Relaxed surfaces of Sc3O4 (Cmmm)

Miller indices refer to the conventional cell with roughly a = 6.2 Å, b = 8.7 Å, c = 3.1 Å. A slab's termination, or an adsorbate's site, needn't be the most stable one. Unless it was free, the lattice is the bulk crystal's, which may come from another functional.

A (201) slab (20 O and 15 Sc atoms), relaxed in r2SCAN:
35
Lattice="6.1774 0 0 0.214 6.1737 0 0 0 24.0562" pbc="T T F"
O 4.604 4.447 7.241
O 1.679 1.622 7.605
Sc 3.153 3.045 7.6
O 4.6 1.583 7.687
Sc 6.193 3.193 7.696
O 1.742 4.543 7.687
Sc 3.406 6.079 7.696
O 3.076 2.972 9.622
O 3.071 0.006 9.775
Sc 1.557 1.504 9.763
Sc 4.67 1.54 9.838
O 0.112 3.069 9.775
Sc 1.701 4.613 9.838
O 0.071 0.069 9.938
O 1.501 1.45 11.859
Sc 0 0 12.028
Sc 3.089 0 12.028
O 4.715 1.514 12.028
Sc 0.107 3.087 12.028
O 1.676 4.66 12.028
O 4.89 4.724 12.197
O 6.32 6.105 14.119
Sc 4.691 1.56 14.218
Sc 1.722 4.634 14.218
O 6.279 3.105 14.281
Sc 4.834 4.67 14.293
O 3.32 6.168 14.281
O 3.315 3.202 14.434
Sc 2.986 0.095 16.361
O 4.65 1.631 16.37
Sc 0.198 2.981 16.361
O 1.791 4.59 16.37
Sc 3.239 3.128 16.456
O 4.713 4.552 16.451
O 1.788 1.727 16.815

A (131) slab (48 O and 36 Sc atoms), relaxed in r2SCAN:
84
Lattice="7.0246 0 0 2.808 12.0315 0 0 0 26.9295" pbc="T T F"
Sc 4.208 11.678 7.816
O 3.166 0.846 8.134
Sc 2.212 2.701 8.113
O 4.034 3.606 8.136
Sc 3.519 8.612 8.128
O 5.308 9.87 8.097
O 4.765 7.05 8.174
Sc 5.148 1.98 8.542
Sc 6.497 8.139 8.556
O 0.539 1.444 8.924
O 8.82 7.721 8.93
O 2.835 10.424 9.016
O 1.324 4.217 9.092
Sc 4.826 5.251 9.341
Sc 6.267 11.284 9.648
O 5.056 0.544 10.043
O 6.474 6.521 9.974
O 5.643 3.328 10.114
Sc 1.44 5.966 10.094
O 6.994 9.395 10.144
Sc 2.857 11.995 10.36
Sc 7.6 3.052 10.594
Sc 8.996 9.097 10.579
O 3.471 5.577 10.835
O 2.763 2.42 11.122
O 4.153 8.493 11.084
O 4.869 11.601 11.093
Sc 6.299 7.959 11.545
Sc 4.892 1.961 11.596
O 7.991 4.678 11.798
O 8.433 7.468 11.827
O 7.012 1.466 11.946
O 9.35 10.667 11.905
Sc 2.905 4.071 12.265
Sc 4.279 10.061 12.372
Sc 3.46 7.098 12.472
Sc 2.051 1.083 12.587
O 4.749 3.428 13.047
O 5.592 6.598 13.004
O 4.185 0.597 13.106
O 6.168 9.47 13.051
Sc 7.742 6.072 13.403
Sc 6.307 0.052 13.527
O 2.839 5.527 13.824
O 2.275 2.696 13.883
O 3.665 8.686 13.878
O 4.24 11.557 13.926
Sc 4.974 5.041 14.342
Sc 6.372 11.057 14.457
Sc 5.554 8.094 14.557
Sc 4.119 2.053 14.665
O 7.038 4.658 14.984
O 7.507 7.489 15.025
O 6.058 1.445 15.132
O 8.425 10.687 15.102
Sc 2.133 4.163 15.333
Sc 3.534 10.196 15.384
O 4.262 3.704 15.808
O 4.963 6.554 15.837
O 5.679 9.662 15.846
O 3.553 0.546 16.094
Sc 6.45 3.072 16.336
Sc 7.861 9.058 16.351
Sc 6.976 6.16 16.57
Sc 5.585 0.157 16.835
O 1.382 2.795 16.816
O 2.839 8.76 16.785
O 1.969 5.58 16.887
O 3.358 11.634 16.956
Sc 3.566 6.871 17.282
Sc 2.199 0.873 17.589
O 5.701 1.907 17.838
O 6.997 7.731 17.913
O 6.485 4.68 18.006
O 8.037 10.434 18
Sc 1.876 4.143 18.388
Sc 3.335 10.016 18.374
O 2.991 2.517 18.793
Sc 4.812 3.422 18.817
O 3.859 5.278 18.795
O 4.525 8.285 18.833
Sc 6.313 9.543 18.801
O 5.067 11.105 18.756
Sc 5.625 6.478 19.114

A (010) slab (32 O and 24 Sc atoms), relaxed in r2SCAN:
56
Lattice="3.1422 0 0 0 12.5653 0 0 0 32.067" pbc="T T F"
Sc 0 6.283 7.372
O 1.571 4.95 7.52
O 1.571 7.615 7.52
O 0 0 9.451
Sc 1.571 4.691 9.514
O 0 6.283 9.457
Sc 1.571 7.874 9.514
O 0 3.051 9.615
O 0 9.514 9.615
Sc 1.571 1.47 9.745
Sc 1.571 11.095 9.745
O 1.571 1.724 11.737
Sc 0 3.165 11.737
O 1.571 4.502 11.707
O 1.571 8.064 11.707
Sc 0 9.4 11.737
O 1.571 10.842 11.737
O 0 3.141 13.828
O 0 9.424 13.828
O 0 0 13.947
Sc 1.571 1.571 13.914
Sc 1.571 4.714 13.88
O 0 6.283 13.92
Sc 1.571 7.851 13.88
Sc 1.571 10.994 13.914
Sc 0 0 16.047
O 1.571 1.386 16.047
O 1.571 4.897 16.02
Sc 0 6.283 16.02
O 1.571 7.668 16.02
O 1.571 11.18 16.047
O 0 0 18.147
O 0 6.283 18.12
Sc 1.571 1.568 18.187
O 0 3.142 18.239
Sc 1.571 4.711 18.154
Sc 1.571 7.854 18.154
O 0 9.424 18.239
Sc 1.571 10.997 18.187
Sc 0 3.117 20.33
O 1.571 4.559 20.33
O 1.571 8.006 20.33
Sc 0 9.448 20.33
O 1.571 1.781 20.36
O 1.571 10.784 20.36
Sc 1.571 4.812 22.322
Sc 1.571 7.753 22.322
O 0 3.231 22.452
O 0 9.334 22.452
O 0 0 22.61
Sc 1.571 1.592 22.553
O 0 6.283 22.616
Sc 1.571 10.974 22.553
O 1.571 1.333 24.547
O 1.571 11.233 24.547
Sc 0 0 24.695

A (110) slab (24 O and 18 Sc atoms), relaxed in r2SCAN:
42
Lattice="3.1422 0 0 0 10.6371 0 0 0 30.1092" pbc="T T F"
Sc 1.571 9.955 7.573
O 1.571 0.798 8.9
O 1.571 6.445 8.888
O 0 9.003 8.89
O 0 3.473 8.984
Sc 0 5.392 9.579
Sc 1.571 2.78 9.969
Sc 0 0.046 10.094
Sc 1.571 8.017 10.106
O 1.571 4.607 10.928
O 0 6.968 11.2
O 1.571 9.912 11.196
O 0 1.717 11.304
Sc 1.571 6 12.386
Sc 1.571 0.864 12.62
O 0 5.206 13.751
O 1.571 7.742 13.87
O 0 10.605 13.856
O 1.571 2.428 14.031
Sc 0 6.937 14.924
Sc 1.571 4.267 15.055
Sc 1.571 9.586 15.055
Sc 0 1.598 15.185
O 1.571 6.107 16.078
O 1.571 0.792 16.239
O 0 8.567 16.253
O 0 3.328 16.358
Sc 1.571 7.67 17.489
Sc 1.571 2.535 17.724
O 0 6.817 18.805
O 0 1.566 18.909
O 1.571 9.259 18.913
O 1.571 3.928 19.181
Sc 1.571 0.517 20.003
Sc 0 8.488 20.015
Sc 1.571 5.755 20.141
Sc 0 3.142 20.53
O 0 5.062 21.125
O 1.571 2.089 21.221
O 1.571 7.737 21.209
O 0 10.168 21.22
Sc 1.571 9.217 22.536
